Relaxed structures from a DFT study of an adlayer of acac on Rh(111)

They can include metastable forms and reference structures, such as a clean host or a free molecule. Learned potentials proposed many of the starting structures, and made any amorphous part.

A slab (C35H49O14Rh100), relaxed in rev-vdW-DF2 with the first 50 atoms held:
198
Lattice="13.4753 0 0 -6.7377 11.67 0 0 0 27.5" pbc="T T F"
Rh 0 1.556 6
Rh 2.695 1.556 6
Rh 5.39 1.556 6
Rh 8.085 1.556 6
Rh 10.78 1.556 6
Rh -1.347 3.89 6
Rh 1.348 3.89 6
Rh 4.043 3.89 6
Rh 6.738 3.89 6
Rh 9.433 3.89 6
Rh -2.695 6.224 6
Rh 0 6.224 6
Rh 2.695 6.224 6
Rh 5.39 6.224 6
Rh 8.085 6.224 6
Rh -4.043 8.558 6
Rh -1.347 8.558 6
Rh 1.348 8.558 6
Rh 4.043 8.558 6
Rh 6.738 8.558 6
Rh -5.39 10.892 6
Rh -2.695 10.892 6
Rh 0 10.892 6
Rh 2.695 10.892 6
Rh 5.39 10.892 6
Rh 1.348 0.778 8.2
Rh 4.043 0.778 8.2
Rh 6.738 0.778 8.2
Rh 9.433 0.778 8.2
Rh 12.128 0.778 8.2
Rh 0 3.112 8.2
Rh 2.695 3.112 8.2
Rh 5.39 3.112 8.2
Rh 8.085 3.112 8.2
Rh 10.78 3.112 8.2
Rh -1.347 5.446 8.2
Rh 1.348 5.446 8.2
Rh 4.043 5.446 8.2
Rh 6.738 5.446 8.2
Rh 9.433 5.446 8.2
Rh -2.695 7.78 8.2
Rh 0 7.78 8.2
Rh 2.695 7.78 8.2
Rh 5.39 7.78 8.2
Rh 8.085 7.78 8.2
Rh -4.043 10.114 8.2
Rh -1.347 10.114 8.2
Rh 1.348 10.114 8.2
Rh 4.043 10.114 8.2
Rh 6.738 10.114 8.2
Rh 5.394 0.006 10.332
Rh 8.102 0.021 10.347
Rh 5.39 4.664 10.349
Rh -2.698 9.327 10.349
Rh 0.009 9.329 10.336
Rh 1.36 2.315 10.375
Rh 4.057 2.343 10.391
Rh 6.739 2.338 10.379
Rh 9.453 2.341 10.397
Rh 12.121 2.336 10.377
Rh 2.679 4.641 10.416
Rh -2.691 4.695 10.377
Rh 0.005 4.672 10.376
Rh 8.098 4.671 10.367
Rh -4.039 7.02 10.362
Rh -1.327 7.004 10.407
Rh 1.353 7.011 10.356
Rh 4.019 6.982 10.385
Rh 6.745 7.03 10.371
Rh -5.382 9.338 10.435
Rh 2.711 9.338 10.391
Rh 5.375 9.322 10.387
Rh -4.053 11.666 10.354
Rh 4.021 11.664 10.394
Rh 6.725 11.653 10.382
Rh -2.685 10.872 12.436
Rh -0.02 10.917 12.429
Rh 0 1.539 12.481
Rh 8.103 1.604 12.544
Rh 6.737 3.918 12.516
Rh 2.66 6.203 12.543
Rh 5.401 6.228 12.502
Rh 8.074 6.231 12.485
Rh -2.678 6.279 12.529
Rh -1.322 8.589 12.539
Rh 1.351 8.579 12.537
Rh 10.803 1.512 12.615
Rh 2.725 1.564 12.601
Rh 5.416 1.552 12.559
Rh -1.37 3.846 12.551
Rh 1.308 3.82 12.601
Rh 4.036 3.898 12.581
Rh 9.447 3.926 12.562
Rh 0.015 6.244 12.57
Rh 4.013 8.502 12.603
Rh 6.724 8.586 12.601
Rh -5.384 10.931 12.611
Rh 2.627 10.903 12.647
Rh 5.39 10.9 12.569
Rh -4.051 8.557 12.756
H 3.576 0.066 14.04
H 4.401 10.344 14.047
H -1.25 4.924 14.067
H 0.493 10.959 14.172
O 1.171 6.105 14.364
C 5.546 6.137 14.545
O -2.753 6.673 14.55
O 8.158 1.648 14.613
O 9.671 4.023 14.62
O 1.474 8.667 14.595
O -1.225 9.093 14.595
C 1.578 10.99 14.627
C 3.211 0.956 14.691
O 10.93 1.259 14.744
O 5.465 1.457 14.667
O 0.849 3.368 14.734
C -1.44 3.968 14.72
O 4.352 4.066 14.674
O 6.605 8.897 14.694
O -5.488 11.378 14.735
C 5.466 4.694 14.825
H 6.565 6.485 14.774
C -3.748 7.499 14.78
O 4.022 7.981 14.839
C -3.591 8.964 14.79
C 5.229 10.811 14.763
C -2.276 9.388 15.214
C 2.028 0.513 15.334
C 8.284 0.607 15.303
C 4.39 1.456 15.341
C 10.722 4.008 15.323
H 7.556 4.424 15.303
C 4.677 7.052 15.334
H -4.418 9.462 15.301
C 1.711 9.704 15.269
C 11.456 0.308 15.405
C -0.226 3.578 15.378
C 6.072 9.83 15.371
H 6.567 2.986 15.537
H 8.498 5.906 15.502
H -0.979 6.716 15.518
C 6.573 4.07 15.626
C 1.081 6.165 15.668
C 8.707 6.951 15.741
H 7.797 7.555 15.748
H 2.815 5.015 15.824
C -0.157 6.791 16.238
C 2.093 5.584 16.416
H 0.01 7.863 16.407
C -2.104 9.998 16.581
H -1.288 10.733 16.567
C 1.671 0.873 16.743
H 6.427 4.363 16.687
H 9.163 6.98 16.75
C 2.076 9.45 16.707
C 8.152 0.81 16.791
H 0.586 0.937 16.819
C 4.498 1.855 16.788
C 10.438 4.132 16.803
C 4.815 6.899 16.825
H 2.207 8.37 16.835
C 11.401 0.495 16.908
C -0.138 3.446 16.881
H 9.352 4.171 16.943
C 6.384 9.765 16.85
H -3.027 10.46 16.949
H 8.261 1.879 17.015
H 5.548 2.033 17.035
H 3.943 2.789 16.988
H 7.143 8.994 17.025
H 3.017 9.95 16.97
H 7.138 0.494 17.093
H 10.762 1.354 17.124
H 2.106 1.821 17.057
H 4.592 5.87 17.141
H 5.869 7.086 17.089
H 0.906 3.343 17.178
H -2.592 5.063 17.191
H -0.455 6.338 17.19
H 6.766 10.711 17.236
H -0.713 2.591 17.25
H -1.823 9.191 17.282
H 2.019 0.086 17.436
H 8.858 0.23 17.387
H 12.386 0.678 17.351
H 10.842 3.305 17.396
H -0.549 4.336 17.367
H 4.169 7.592 17.376
H 5.487 9.506 17.43
H 1.293 9.813 17.39
H 4.267 11.281 17.421
H 4.109 1.082 17.462
C 2.237 5.413 17.828
O 3.076 4.588 18.27
H 1.152 7.205 18.534
C 1.444 6.2 18.863
H 0.524 5.653 19.131
H 2.056 6.266 19.772

A slab (C35H49O14Rh100), relaxed in rev-vdW-DF2 with the first 50 atoms held:
198
Lattice="13.4753 0 0 -6.7377 11.67 0 0 0 27.5" pbc="T T F"
Rh 0 1.556 6
Rh 2.695 1.556 6
Rh 5.39 1.556 6
Rh 8.085 1.556 6
Rh 10.78 1.556 6
Rh -1.347 3.89 6
Rh 1.348 3.89 6
Rh 4.043 3.89 6
Rh 6.738 3.89 6
Rh 9.433 3.89 6
Rh -2.695 6.224 6
Rh 0 6.224 6
Rh 2.695 6.224 6
Rh 5.39 6.224 6
Rh 8.085 6.224 6
Rh -4.043 8.558 6
Rh -1.347 8.558 6
Rh 1.348 8.558 6
Rh 4.043 8.558 6
Rh 6.738 8.558 6
Rh -5.39 10.892 6
Rh -2.695 10.892 6
Rh 0 10.892 6
Rh 2.695 10.892 6
Rh 5.39 10.892 6
Rh 1.348 0.778 8.2
Rh 4.043 0.778 8.2
Rh 6.738 0.778 8.2
Rh 9.433 0.778 8.2
Rh 12.128 0.778 8.2
Rh 0 3.112 8.2
Rh 2.695 3.112 8.2
Rh 5.39 3.112 8.2
Rh 8.085 3.112 8.2
Rh 10.78 3.112 8.2
Rh -1.347 5.446 8.2
Rh 1.348 5.446 8.2
Rh 4.043 5.446 8.2
Rh 6.738 5.446 8.2
Rh 9.433 5.446 8.2
Rh -2.695 7.78 8.2
Rh 0 7.78 8.2
Rh 2.695 7.78 8.2
Rh 5.39 7.78 8.2
Rh 8.085 7.78 8.2
Rh -4.043 10.114 8.2
Rh -1.347 10.114 8.2
Rh 1.348 10.114 8.2
Rh 4.043 10.114 8.2
Rh 6.738 10.114 8.2
Rh 2.703 0.008 10.341
Rh 5.397 0.004 10.361
Rh 8.081 0.007 10.363
Rh 13.468 0.007 10.383
Rh 1.341 2.343 10.372
Rh 4.052 2.347 10.359
Rh 6.747 2.327 10.387
Rh 9.434 2.34 10.375
Rh 12.119 2.323 10.382
Rh -2.69 4.679 10.354
Rh 0.015 4.669 10.362
Rh 2.698 4.683 10.385
Rh 5.392 4.667 10.373
Rh 8.089 4.665 10.385
Rh -1.365 7.006 10.421
Rh 1.348 7.013 10.378
Rh 4.043 7.011 10.364
Rh 6.738 7.027 10.379
Rh 9.433 6.996 10.369
Rh -5.383 9.338 10.36
Rh -2.682 9.328 10.36
Rh -0.006 9.341 10.415
Rh 2.7 9.328 10.356
Rh 5.392 9.332 10.429
Rh 4.051 11.662 10.353
Rh 2.682 10.868 12.447
Rh 2.714 1.525 12.479
Rh -1.324 3.891 12.477
Rh 4.035 3.904 12.544
Rh 6.73 3.877 12.543
Rh 9.438 3.89 12.507
Rh -0.012 6.209 12.512
Rh 2.655 6.238 12.541
Rh 5.4 6.237 12.477
Rh 8.048 6.238 12.532
Rh -4.025 8.578 12.5
Rh -5.353 10.913 12.498
Rh -2.707 10.897 12.499
Rh 10.798 1.546 12.584
Rh 0.006 1.58 12.601
Rh 5.388 1.565 12.617
Rh 8.105 1.56 12.577
Rh 1.336 3.896 12.644
Rh 1.329 8.57 12.562
Rh 6.797 8.625 12.631
Rh -0.027 10.927 12.566
Rh 5.403 10.899 12.581
Rh -2.715 6.212 12.747
Rh -1.353 8.538 12.657
Rh 4.048 8.543 12.693
H 9.922 0.081 14.051
H 2.324 2.24 14.199
O 9.715 4.085 14.501
C 1.797 3.169 14.649
O 6.592 3.813 14.61
O 3.939 4.031 14.629
C -2.836 5.038 14.621
O 7.856 6.224 14.601
O 2.798 6.522 14.563
O 1.344 8.898 14.619
C 10.449 0.887 14.699
C 5.532 1.636 14.705
O -0.043 1.763 14.728
O 8.306 1.753 14.699
C 3.84 7.301 14.699
O -1.66 9.012 14.677
O 5.476 11.049 14.655
H -4.82 11.071 14.68
O -0.095 11.166 14.656
C -3.261 6.429 14.772
C 3.703 8.755 14.78
O 7.222 8.897 14.814
H -1.377 3.567 15.011
H 5.314 5.724 14.953
H 4.482 1.503 15.068
H -0.731 5.246 15.174
H 5.932 7.399 15.201
C 11.528 0.195 15.335
C 6.223 0.455 15.322
C 9.408 1.641 15.317
C 6.029 2.938 15.289
C 2.86 3.908 15.282
C -1.596 4.593 15.332
C 8.862 6.41 15.303
C 5.079 6.729 15.327
C 2.389 9.137 15.26
H 4.553 9.23 15.274
C 0.681 2.59 15.354
H -2.547 7.002 15.36
H -0.002 7.173 15.495
C -5.122 10.786 15.706
C 7.576 9.63 15.811
C -1.435 8.669 15.902
C -0.585 7.637 16.295
O 2.931 0.928 16.377
H -1.804 4.58 16.42
H 4.871 6.631 16.413
H -2.534 10.411 16.383
C 9.477 2.287 16.677
H 8.72 3.077 16.716
C 2.819 4.48 16.657
C 2.248 9.652 16.665
H 2.234 10.754 16.653
C -4.554 11.63 16.702
C 11.819 0.167 16.808
C 6.34 0.315 16.82
C 0.358 2.847 16.795
C 5.861 3.27 16.753
H 3.733 5.044 16.844
H 1.954 5.153 16.777
C 8.723 6.285 16.795
H 12.907 0.159 16.93
H 10.46 2.737 16.854
H 5.806 4.36 16.854
C -2.296 9.456 16.856
H -0.626 2.436 17.031
H 0.37 3.916 17.04
H 6.363 8.315 17.011
H -3.255 8.932 16.999
H 9.094 5.28 17.066
H 7.676 6.369 17.104
H 1.293 9.292 17.074
H -0.158 10.947 17.063
H 7.15 0.954 17.194
H 4.967 2.796 17.175
C 7.092 9.117 17.162
H 4.687 10.893 17.218
H 5.406 0.616 17.313
H 6.734 2.93 17.326
H 9.35 7.011 17.329
H 3.081 9.318 17.299
H 11.381 0.989 17.374
H 1.113 2.351 17.422
H 2.73 3.68 17.406
H 9.284 1.555 17.48
C -0.408 7.024 17.577
O 0.362 6.04 17.705
H 7.925 8.717 17.757
H -1.844 9.626 17.837
H 6.628 9.905 17.764
C -4.752 11.433 18.203
H -4.452 10.429 18.535
H -5.798 11.578 18.515
H 2.606 0.507 18.718
H -2.215 7.554 18.719
C -1.127 7.47 18.848
H -0.761 8.449 19.195
H -0.909 6.727 19.624

A slab (C35H49O14Rh100), relaxed in rev-vdW-DF2 with the first 50 atoms held:
198
Lattice="13.4753 0 0 -6.7377 11.67 0 0 0 27.5" pbc="T T F"
Rh 0 1.556 6
Rh 2.695 1.556 6
Rh 5.39 1.556 6
Rh 8.085 1.556 6
Rh 10.78 1.556 6
Rh -1.347 3.89 6
Rh 1.348 3.89 6
Rh 4.043 3.89 6
Rh 6.738 3.89 6
Rh 9.433 3.89 6
Rh -2.695 6.224 6
Rh 0 6.224 6
Rh 2.695 6.224 6
Rh 5.39 6.224 6
Rh 8.085 6.224 6
Rh -4.043 8.558 6
Rh -1.347 8.558 6
Rh 1.348 8.558 6
Rh 4.043 8.558 6
Rh 6.738 8.558 6
Rh -5.39 10.892 6
Rh -2.695 10.892 6
Rh 0 10.892 6
Rh 2.695 10.892 6
Rh 5.39 10.892 6
Rh 1.348 0.778 8.2
Rh 4.043 0.778 8.2
Rh 6.738 0.778 8.2
Rh 9.433 0.778 8.2
Rh 12.128 0.778 8.2
Rh 0 3.112 8.2
Rh 2.695 3.112 8.2
Rh 5.39 3.112 8.2
Rh 8.085 3.112 8.2
Rh 10.78 3.112 8.2
Rh -1.347 5.446 8.2
Rh 1.348 5.446 8.2
Rh 4.043 5.446 8.2
Rh 6.738 5.446 8.2
Rh 9.433 5.446 8.2
Rh -2.695 7.78 8.2
Rh 0 7.78 8.2
Rh 2.695 7.78 8.2
Rh 5.39 7.78 8.2
Rh 8.085 7.78 8.2
Rh -4.043 10.114 8.2
Rh -1.347 10.114 8.2
Rh 1.348 10.114 8.2
Rh 4.043 10.114 8.2
Rh 6.738 10.114 8.2
Rh 8.089 0.022 10.333
Rh 5.391 4.66 10.349
Rh 6.747 7.01 10.323
Rh 5.397 9.352 10.35
Rh -0.01 0.019 10.438
Rh 10.77 0.009 10.372
Rh 1.356 2.324 10.384
Rh 4.051 2.324 10.387
Rh 6.718 2.336 10.402
Rh 9.43 2.341 10.395
Rh 12.116 2.34 10.399
Rh -2.702 4.688 10.383
Rh -0.006 4.67 10.389
Rh 2.703 4.663 10.385
Rh 8.077 4.661 10.363
Rh -4.04 7.014 10.364
Rh -1.336 6.992 10.405
Rh 1.358 6.983 10.405
Rh 4.043 7.011 10.361
Rh -5.373 9.345 10.405
Rh -2.688 9.323 10.354
Rh 0.01 9.319 10.369
Rh 2.712 9.323 10.365
Rh -4.048 11.662 10.369
Rh -1.333 11.656 10.368
Rh 8.067 1.582 12.545
Rh 4.003 3.837 12.541
Rh 1.345 3.89 12.498
Rh 9.392 3.907 12.529
Rh 5.407 6.239 12.486
Rh 8.044 6.225 12.469
Rh -2.688 6.254 12.539
Rh 1.367 8.546 12.525
Rh 6.744 8.552 12.48
Rh -2.681 10.842 12.455
Rh 2.654 10.901 12.476
Rh 2.671 1.538 12.616
Rh 5.373 1.51 12.585
Rh 10.758 1.543 12.621
Rh -0.018 1.614 12.615
Rh -1.401 3.888 12.6
Rh 0.035 6.189 12.635
Rh 2.726 6.218 12.563
Rh -1.322 8.561 12.557
Rh 4.08 8.568 12.56
Rh -5.429 10.887 12.614
Rh 0.047 10.891 12.576
Rh 5.379 10.915 12.591
Rh 6.66 3.932 12.666
Rh -4.06 8.55 12.746
H 3.358 0.011 14.01
H 3.817 10.686 13.967
H -0.204 10.846 14.334
O 4.384 3.784 14.518
C 5.396 5.906 14.506
O 8.018 1.551 14.608
O 9.461 3.982 14.58
C 5.569 4.419 14.606
O 3.025 6.331 14.629
O -2.898 6.6 14.556
O 1.458 8.609 14.558
O -1.268 8.893 14.65
C 3.005 0.846 14.732
O 5.285 1.301 14.725
C -1.624 3.876 14.683
C -3.867 7.488 14.675
O 4.628 8.516 14.652
C 4.705 10.825 14.717
C 0.923 10.899 14.679
O -5.646 11.179 14.734
O 10.762 1.381 14.813
O 0.046 2.161 14.755
H -1.217 4.911 14.813
O -0.044 6.34 14.758
C -3.626 8.93 14.8
H 8.093 6.02 14.991
H 6.221 6.433 14.979
C 4.131 6.266 15.189
C -2.303 9.28 15.244
C 7.892 0.514 15.309
C 10.486 3.958 15.286
H 7.574 7.718 15.307
H -4.441 9.459 15.296
C 4.993 9.558 15.284
C 1.346 9.651 15.262
C 1.849 0.306 15.375
C 11.156 0.346 15.431
C 4.194 1.336 15.374
C -0.669 2.972 15.381
C 8.391 6.994 15.4
H 6.603 2.853 15.645
H 7.484 4.379 15.604
C 6.491 3.934 15.7
H 1.737 4.707 15.711
C 0.253 6.184 16.001
H -1.679 6.946 16.416
C 1.247 5.329 16.468
H 8.639 6.855 16.472
H 6.227 8.378 16.57
C 5.729 9.352 16.582
C -2.149 9.946 16.584
H 6.063 4.216 16.683
C 4.206 6.347 16.689
C 1.724 9.409 16.705
H 6.48 10.133 16.732
H -1.151 10.388 16.687
H -2.911 10.717 16.719
C 1.524 0.475 16.834
C 7.873 0.761 16.798
C 4.255 1.8 16.8
C 10.213 4.138 16.761
H 1.807 8.323 16.829
C 11.119 0.373 16.942
C -0.471 3.028 16.873
H 9.14 4.313 16.899
C -0.718 6.883 16.94
H 2.706 9.844 16.935
H 0.443 0.386 16.957
H 8.124 1.813 16.984
H 5.27 2.125 17.038
H 3.564 2.644 16.965
H 5.213 6.625 17.019
H 0.595 2.94 17.101
H 3.985 5.343 17.089
H 3.462 7.042 17.094
H 6.857 0.568 17.178
H 1.857 1.429 17.248
H -2.7 4.998 17.151
H -0.389 7.908 17.159
H 10.636 1.29 17.291
H 10.504 3.258 17.348
H -0.839 3.957 17.309
H 3.822 11.188 17.337
H 8.555 0.124 17.364
H 12.12 0.295 17.382
H -0.981 2.192 17.358
H -2.292 9.196 17.381
H 5.035 9.352 17.438
H 0.995 9.813 17.42
H -4.745 11.332 17.417
H 3.971 1.008 17.507
C 1.636 5.038 17.807
H -0.844 6.356 17.893
O 2.292 3.994 18.069
H 1.182 7.005 18.723
C 1.353 5.955 18.991
H 0.473 5.595 19.55
H 2.213 5.882 19.671

A slab (C35H49O14Rh100), relaxed in rev-vdW-DF2 with the first 50 atoms held:
198
Lattice="13.4753 0 0 -6.7377 11.67 0 0 0 27.5" pbc="T T F"
Rh 0 1.556 6
Rh 2.695 1.556 6
Rh 5.39 1.556 6
Rh 8.085 1.556 6
Rh 10.78 1.556 6
Rh -1.347 3.89 6
Rh 1.348 3.89 6
Rh 4.043 3.89 6
Rh 6.738 3.89 6
Rh 9.433 3.89 6
Rh -2.695 6.224 6
Rh 0 6.224 6
Rh 2.695 6.224 6
Rh 5.39 6.224 6
Rh 8.085 6.224 6
Rh -4.043 8.558 6
Rh -1.347 8.558 6
Rh 1.348 8.558 6
Rh 4.043 8.558 6
Rh 6.738 8.558 6
Rh -5.39 10.892 6
Rh -2.695 10.892 6
Rh 0 10.892 6
Rh 2.695 10.892 6
Rh 5.39 10.892 6
Rh 1.348 0.778 8.2
Rh 4.043 0.778 8.2
Rh 6.738 0.778 8.2
Rh 9.433 0.778 8.2
Rh 12.128 0.778 8.2
Rh 0 3.112 8.2
Rh 2.695 3.112 8.2
Rh 5.39 3.112 8.2
Rh 8.085 3.112 8.2
Rh 10.78 3.112 8.2
Rh -1.347 5.446 8.2
Rh 1.348 5.446 8.2
Rh 4.043 5.446 8.2
Rh 6.738 5.446 8.2
Rh 9.433 5.446 8.2
Rh -2.695 7.78 8.2
Rh 0 7.78 8.2
Rh 2.695 7.78 8.2
Rh 5.39 7.78 8.2
Rh 8.085 7.78 8.2
Rh -4.043 10.114 8.2
Rh -1.347 10.114 8.2
Rh 1.348 10.114 8.2
Rh 4.043 10.114 8.2
Rh 6.738 10.114 8.2
Rh 8.086 4.677 10.346
Rh 0.017 0.006 10.392
Rh 8.086 0 10.356
Rh 10.783 0.025 10.373
Rh -1.337 2.323 10.355
Rh 1.372 2.328 10.378
Rh 4.049 2.337 10.384
Rh 6.74 2.321 10.376
Rh 9.433 2.334 10.376
Rh -0.006 4.675 10.381
Rh 2.702 4.673 10.374
Rh 5.388 4.678 10.36
Rh 10.773 4.678 10.357
Rh -4.046 7.011 10.355
Rh -1.344 7.005 10.401
Rh 1.335 7.009 10.417
Rh 4.04 6.998 10.373
Rh 6.713 7.016 10.411
Rh -2.699 9.333 10.354
Rh -0.009 9.328 10.386
Rh 2.695 9.337 10.356
Rh 5.396 9.342 10.361
Rh 8.07 9.335 10.42
Rh -4.047 11.666 10.371
Rh -1.337 11.668 10.359
Rh 5.402 1.554 12.546
Rh -1.33 3.889 12.485
Rh 1.353 3.88 12.499
Rh 4.014 3.888 12.528
Rh 6.751 3.894 12.465
Rh 9.395 3.906 12.526
Rh -2.696 6.212 12.539
Rh 8.057 6.226 12.488
Rh 4.041 8.577 12.49
Rh -2.675 10.864 12.458
Rh 2.737 10.913 12.5
Rh 5.38 10.909 12.505
Rh 2.697 1.55 12.64
Rh 8.11 1.53 12.559
Rh 0.014 1.562 12.561
Rh 0.008 6.174 12.641
Rh 2.672 6.237 12.563
Rh -4.043 8.535 12.57
Rh -1.346 8.56 12.569
Rh 1.366 8.603 12.563
Rh -5.394 10.889 12.617
Rh 0.041 10.905 12.606
Rh 10.808 1.579 12.666
Rh 5.37 6.204 12.74
Rh 6.694 8.569 12.679
H -3.06 11.605 14.125
H -1.639 3.623 14.26
O 4.213 4.106 14.542
H 4.493 9.924 14.543
O -0.056 1.667 14.648
O 5.324 1.664 14.633
C 11.289 2.631 14.582
O 9.296 3.842 14.582
O -2.964 6.15 14.614
O 2.581 6.399 14.642
C 3.16 0.832 14.663
O 8.047 1.417 14.668
C 5.212 4.953 14.667
O -0.235 6.253 14.708
C -3.917 8.359 14.663
O -1.56 8.805 14.663
O 1.344 8.804 14.651
C 0.221 10.94 14.691
O -5.39 11.034 14.742
C 4.946 6.377 14.814
O 6.738 8.649 14.799
H 6.759 3.44 14.924
H -0.844 10.913 14.99
H 7.325 5.134 15.052
C -3.785 6.953 15.117
H -4.807 8.81 15.106
C 12.324 1.866 15.246
C 10.095 3.137 15.248
C -2.692 8.982 15.178
C 7.464 0.537 15.321
C 4.237 1.561 15.284
C 6.5 4.451 15.27
C 3.601 6.584 15.331
H 5.742 6.902 15.336
C 0.801 9.696 15.32
C 2.06 0.207 15.361
H 1.234 4.188 15.485
C 4.816 9.773 15.589
C 6.042 9.149 15.763
C -0.187 5.726 15.876
C 0.571 4.613 16.248
O 3.027 11.136 16.152
H 7.913 6.766 16.288
H 6.373 4.404 16.372
C 8.987 6.566 16.387
H -1.271 7.447 16.432
C -2.767 9.664 16.521
C 3.951 10.379 16.54
H -2.223 10.62 16.523
H 12.77 0.365 16.647
C 12.241 1.32 16.636
C 4.204 2.172 16.646
H 9.153 5.511 16.615
C 9.762 2.991 16.705
C 1.803 0.397 16.821
C 7.209 0.82 16.78
H 3.27 2.732 16.815
H 5.063 2.837 16.761
C 3.423 6.724 16.817
C 0.689 9.432 16.799
H -3.803 9.835 16.82
H 7.109 1.901 16.928
H 8.84 3.547 16.91
C -1.009 6.499 16.894
H 11.221 1.158 16.97
H 1.515 1.437 17.036
H 9.585 1.937 16.951
H 2.628 7.443 17.046
H 0.837 8.363 16.977
H 7.774 8.925 17.002
H 6.303 0.319 17.139
H -1.933 5.957 17.14
C 6.688 8.963 17.124
H 3.103 5.736 17.198
H -4.12 7.185 17.222
H -0.282 9.74 17.195
H -5.716 11.378 17.15
H -0.724 2.01 17.326
H 10.578 3.361 17.344
H 4.354 7.017 17.317
H -2.299 9.012 17.278
H 1.462 10 17.326
H 2.705 0.214 17.415
H 8.065 0.455 17.363
H 4.254 1.406 17.437
C 0.726 4.074 17.56
H 6.374 8.007 17.579
O 1.661 3.27 17.822
H -0.465 6.685 17.828
H 6.443 9.76 17.831
C 4.066 10.178 18.051
H 4.33 9.155 18.346
H -1.25 4.514 18.481
H 3.105 10.448 18.509
H 4.822 10.86 18.474
C -0.197 4.36 18.745
H 0.144 5.251 19.296
H -0.109 3.505 19.428

A slab (Rh100), relaxed in rev-vdW-DF2 with the first 50 atoms held:
100
Lattice="13.4753 0 0 -6.7377 11.67 0 0 0 27.5" pbc="T T F"
Rh 0 1.556 6
Rh 2.695 1.556 6
Rh 5.39 1.556 6
Rh 8.085 1.556 6
Rh 10.78 1.556 6
Rh -1.347 3.89 6
Rh 1.348 3.89 6
Rh 4.043 3.89 6
Rh 6.738 3.89 6
Rh 9.433 3.89 6
Rh -2.695 6.224 6
Rh 0 6.224 6
Rh 2.695 6.224 6
Rh 5.39 6.224 6
Rh 8.085 6.224 6
Rh -4.043 8.558 6
Rh -1.347 8.558 6
Rh 1.348 8.558 6
Rh 4.043 8.558 6
Rh 6.738 8.558 6
Rh -5.39 10.892 6
Rh -2.695 10.892 6
Rh 0 10.892 6
Rh 2.695 10.892 6
Rh 5.39 10.892 6
Rh 1.348 0.778 8.2
Rh 4.043 0.778 8.2
Rh 6.738 0.778 8.2
Rh 9.433 0.778 8.2
Rh 12.128 0.778 8.2
Rh 0 3.112 8.2
Rh 2.695 3.112 8.2
Rh 5.39 3.112 8.2
Rh 8.085 3.112 8.2
Rh 10.78 3.112 8.2
Rh -1.347 5.446 8.2
Rh 1.348 5.446 8.2
Rh 4.043 5.446 8.2
Rh 6.738 5.446 8.2
Rh 9.433 5.446 8.2
Rh -2.695 7.78 8.2
Rh 0 7.78 8.2
Rh 2.695 7.78 8.2
Rh 5.39 7.78 8.2
Rh 8.085 7.78 8.2
Rh -4.043 10.114 8.2
Rh -1.347 10.114 8.2
Rh 1.348 10.114 8.2
Rh 4.043 10.114 8.2
Rh 6.738 10.114 8.2
Rh -0.001 0 10.36
Rh 2.695 0 10.361
Rh 5.39 0.001 10.361
Rh 8.085 0 10.36
Rh 10.78 0 10.361
Rh -1.348 2.334 10.36
Rh 1.347 2.334 10.36
Rh 4.042 2.335 10.361
Rh 6.737 2.335 10.36
Rh 9.432 2.334 10.36
Rh -2.695 4.669 10.36
Rh 0 4.668 10.36
Rh 2.695 4.668 10.36
Rh 5.39 4.668 10.36
Rh 8.085 4.669 10.36
Rh -4.043 7.002 10.36
Rh -1.348 7.002 10.36
Rh 1.347 7.003 10.361
Rh 4.042 7.002 10.36
Rh 6.737 7.002 10.36
Rh -5.391 9.336 10.361
Rh -2.696 9.336 10.36
Rh 0 9.336 10.36
Rh 2.695 9.336 10.36
Rh 5.39 9.336 10.36
Rh 0.003 1.555 12.53
Rh 2.698 1.554 12.53
Rh 5.393 1.555 12.53
Rh 8.088 1.554 12.529
Rh 10.784 1.554 12.529
Rh -1.344 3.888 12.528
Rh 1.351 3.889 12.53
Rh 4.045 3.889 12.53
Rh 6.74 3.888 12.529
Rh 9.436 3.889 12.529
Rh -2.691 6.224 12.528
Rh 0.002 6.222 12.53
Rh 2.698 6.222 12.53
Rh 5.393 6.222 12.53
Rh 8.088 6.223 12.529
Rh -4.04 8.556 12.53
Rh -1.344 8.557 12.53
Rh 1.351 8.557 12.53
Rh 4.046 8.557 12.53
Rh 6.741 8.557 12.53
Rh -5.387 10.891 12.531
Rh -2.693 10.891 12.53
Rh 0.003 10.891 12.53
Rh 2.698 10.89 12.53
Rh 5.393 10.89 12.53
